Relaxed surfaces of BaTeSe2 (P-421m)

Miller indices refer to the conventional cell with roughly a = 7.3 Å, c = 4.3 Å. A slab's termination, or an adsorbate's site, needn't be the most stable one. Unless it was free, the lattice is the bulk crystal's, which may come from another functional.

A (111) slab (8 Ba, 16 Se and 8 Te atoms), relaxed in r2SCAN+rVV10 with the first 12 atoms held:
32
Lattice="8.6059 0 0 2.027 8.3638 0 0 0 28.2249" pbc="T T F"
Ba 1.262 0.993 12.486
Se 3.552 3.532 12.501
Ba 6.579 5.175 12.486
Se 9.586 6.802 12.501
Te 1.519 4.58 13.712
Se 6.861 2.012 13.754
Se 4.289 6.758 14.471
Te 6.322 8.358 14.544
Se 1.525 1.938 15.787
Ba 4.552 3.58 15.771
Se 7.559 5.208 15.787
Ba 9.868 7.762 15.771
Se 6.243 1.526 7.974
Te 8.237 3.095 7.981
Se 1.071 0.089 9.177
Se 5.656 5.202 9.177
Ba 3.448 2.711 9.325
Ba 8.763 6.894 9.325
Se 8.957 3.661 10.37
Te 3.682 6.281 10.387
Se 4.329 0.021 11.127
Te 6.356 1.615 11.252
Se 4.872 0.448 17.014
Te 8.097 2.984 17.016
Se 2.223 5.133 17.917
Te 4.254 6.731 17.979
Se 8.116 0.329 19.033
Ba 2.576 1.833 18.954
Se 5.521 3.628 19.033
Ba 7.705 6.253 18.954
Te 6.346 1.607 20.351
Se 4.951 7.279 20.351

A (101) slab (6 Ba, 12 Se and 6 Te atoms), relaxed in r2SCAN+rVV10:
24
Lattice="7.5245 0 0 0 8.6059 0 0 0 26.3223" pbc="T T F"
Se 1.464 7.797 7.872
Ba 0.063 1.979 8.813
Te 3.82 2.335 9.068
Se 6.091 5.069 9.237
Se 2.255 4.273 9.585
Te 0.051 7.073 9.852
Ba 3.711 7.174 10.309
Se 5.211 1.656 11.101
Se 1.495 1.087 11.613
Ba 7.474 4.137 12.223
Te 3.721 4.295 12.727
Se 6.028 7.087 13.038
Se 2.266 6.338 13.284
Te 7.483 0.523 13.595
Ba 3.711 0.682 14.099
Se 5.257 3.731 14.709
Se 1.449 3.163 15.221
Ba 7.473 6.25 16.014
Te 3.813 6.351 16.471
Se 6.018 0.545 16.738
Se 2.329 8.355 17.085
Te 0.057 2.484 17.254
Ba 3.825 2.839 17.509
Se 5.226 5.628 18.45

A (111) slab (16 Ba, 32 Se and 16 Te atoms), relaxed in r2SCAN+rVV10 with the first 24 atoms held:
64
Lattice="8.6059 0 0 -4.054 16.7276 0 0 0 29.0149" pbc="T T F"
Se 6.842 0.65 12.501
Ba 4.552 3.189 12.486
Se 2.243 5.743 12.501
Ba -0.765 7.371 12.486
Se 4.815 9.013 12.501
Ba 2.525 11.553 12.486
Se 0.216 14.107 12.501
Ba -2.792 15.735 12.486
Te 2.782 7.966 13.712
Te 0.755 16.33 13.712
Se 1.545 2.17 13.754
Se -0.482 10.533 13.754
Te 7.585 4.188 14.544
Se 5.551 5.787 14.471
Te 5.558 12.552 14.544
Se 3.524 14.151 14.471
Ba 7.841 0.601 15.771
Se 4.815 2.244 15.787
Ba 2.525 4.783 15.771
Se 0.216 7.338 15.787
Ba 5.814 8.965 15.771
Se 2.788 10.608 15.787
Ba 0.498 13.147 15.771
Se -1.811 15.702 15.787
Te 2.895 1.131 7.968
Se 0.922 2.717 7.973
Se 4.339 4.142 9.142
Se -3.764 15.715 9.139
Se -1.738 7.501 9.176
Se 2.179 12.457 9.184
Ba 6.732 1.524 9.319
Ba 1.42 5.795 9.379
Ba -0.701 14.125 9.427
Ba 4.391 9.798 9.462
Te 4.931 6.312 10.347
Se 1.425 9.013 10.326
Te 2.842 14.654 10.325
Se 3.62 0.549 10.361
Se -0.998 4.193 11.102
Se -2.996 12.472 11.086
Te -0.859 10.8 11.205
Te 1.029 2.599 11.255
Te 2.746 1.225 16.999
Se -0.48 3.736 17.012
Te 0.73 9.577 16.99
Se -2.515 12.15 17.058
Te 3.773 13.971 17.815
Se 3.478 7.413 17.886
Se 1.575 15.701 17.924
Te 5.511 5.811 17.966
Se 0.221 0.594 18.941
Ba 0.332 6.289 18.939
Se 2.728 3.9 19.016
Se -1.825 8.94 19.024
Ba 3.782 10.588 18.954
Se 0.803 12.175 18.952
Ba 5.74 2.352 19.107
Ba -1.56 14.858 19.131
Te 0.931 2.626 20.284
Te -0.971 10.967 20.315
Se 4.254 13.556 20.253
Se 6.171 5.331 20.356
Te 1.582 15.732 20.579
Se 3.691 0.551 20.938

A (111) slab (12 Ba, 24 Se and 12 Te atoms), relaxed in r2SCAN+rVV10 with the first 16 atoms held:
48
Lattice="8.6059 0 0 2.027 8.3638 0 0 0 34.7956" pbc="T T F"
Se 4.289 6.758 14.471
Te 6.322 8.358 14.544
Se 1.525 1.938 15.787
Ba 4.552 3.58 15.771
Se 7.559 5.208 15.787
Ba 9.868 7.762 15.771
Se 4.834 0.418 17.04
Te 8.098 2.985 16.997
Se 2.262 5.164 17.756
Te 4.295 6.763 17.83
Se 8.104 0.343 19.072
Ba 2.525 1.986 19.056
Se 5.532 3.613 19.072
Ba 7.841 6.168 19.056
Te 6.071 1.391 20.283
Se 4.834 7.187 20.325
Se 6.241 1.525 7.959
Te 8.235 3.093 7.974
Se 1.07 0.083 9.159
Se 5.649 5.202 9.159
Ba 3.459 2.713 9.339
Ba 8.768 6.905 9.339
Se 8.952 3.657 10.369
Te 3.673 6.274 10.374
Se 4.334 0.025 11.116
Te 6.362 1.62 11.257
Ba 1.267 0.967 12.437
Ba 6.555 5.185 12.437
Se 3.548 3.51 12.545
Se 9.563 6.803 12.545
Te 1.496 4.561 13.715
Se 6.874 2.022 13.755
Se 8.848 3.575 21.022
Te 2.267 5.168 21.09
Ba 0.475 0.435 22.349
Ba 5.851 4.541 22.349
Se 3.503 2.02 22.374
Se 8.105 7.11 22.374
Se 2.845 5.623 23.566
Te 6.064 8.154 23.595
Se 6.774 1.944 24.496
Te 8.806 3.542 24.556
Ba 3.654 3.078 25.524
Ba 9.168 7.008 25.524
Se 1.47 0.44 25.612
Se 6.091 5.507 25.612
Se 9.5 4.088 26.927
Te 4.312 6.777 26.928
